Relaxed surfaces of Si2C2O3H6 (P321)

Miller indices refer to the conventional cell with roughly a = 5.0 Å, c = 7.5 Å. A slab's termination, or an adsorbate's site, needn't be the most stable one. Unless it was free, the lattice is the bulk crystal's, which may come from another functional.

A (0001) slab (4 C, 12 H, 6 O and 4 Si atoms), relaxed in r2SCAN+rVV10:
26
Lattice="4.9701 0 0 -2.485 4.3042 0 0 0 26.9322" pbc="T T F"
H 3.141 0.653 6.828
H 1.48 1.257 6.828
H 2.834 2.394 6.828
C 2.485 1.435 7.216
Si 2.485 1.435 9.059
O 1.982 0 9.626
O -0.991 1.717 9.626
O 1.494 2.587 9.626
Si 0 2.869 10.193
C 0 2.869 12.036
H 0.3 1.894 12.424
H -0.994 3.098 12.424
H 0.695 3.617 12.424
H 3.18 0.688 14.508
H 1.491 1.207 14.508
H 2.785 2.41 14.508
C 2.485 1.435 14.897
Si 2.485 1.435 16.739
O 1.982 0 17.306
O -0.991 1.717 17.306
O 1.494 2.587 17.306
Si 0 2.869 17.873
C 0 2.869 19.716
H 0.349 1.91 20.105
H -1.005 3.047 20.105
H 0.656 3.651 20.105

A (0001) slab (6 C, 18 H, 9 O and 6 Si atoms), relaxed in r2SCAN+rVV10 with the first 13 atoms held:
39
Lattice="4.9701 0 0 -2.485 4.3042 0 0 0 34.5537" pbc="T T F"
H 3.18 0.688 14.482
H 1.491 1.206 14.482
H 2.784 2.41 14.482
C 2.485 1.435 14.867
Si 2.485 1.435 16.71
O 1.993 0 17.277
O -0.997 1.726 17.277
O 1.489 2.578 17.277
Si 0 2.869 17.844
C 0 2.869 19.687
H 0.299 1.894 20.072
H -0.994 3.098 20.072
H 0.695 3.616 20.072
H 3.141 0.653 6.828
H 1.48 1.257 6.828
H 2.834 2.394 6.828
C 2.485 1.435 7.216
Si 2.485 1.435 9.059
O 1.982 0 9.626
O -0.991 1.717 9.626
O 1.494 2.587 9.626
Si 0 2.869 10.193
C 0 2.869 12.036
H 0.3 1.894 12.424
H -0.994 3.098 12.424
H 0.695 3.617 12.424
H 3.18 0.688 22.129
H 1.491 1.207 22.129
H 2.785 2.41 22.129
C 2.485 1.435 22.518
Si 2.485 1.435 24.361
O 1.982 0 24.928
O -0.991 1.717 24.928
O 1.494 2.587 24.928
Si 0 2.869 25.495
C 0 2.869 27.338
H 0.349 1.91 27.726
H -1.005 3.047 27.726
H 0.656 3.651 27.726
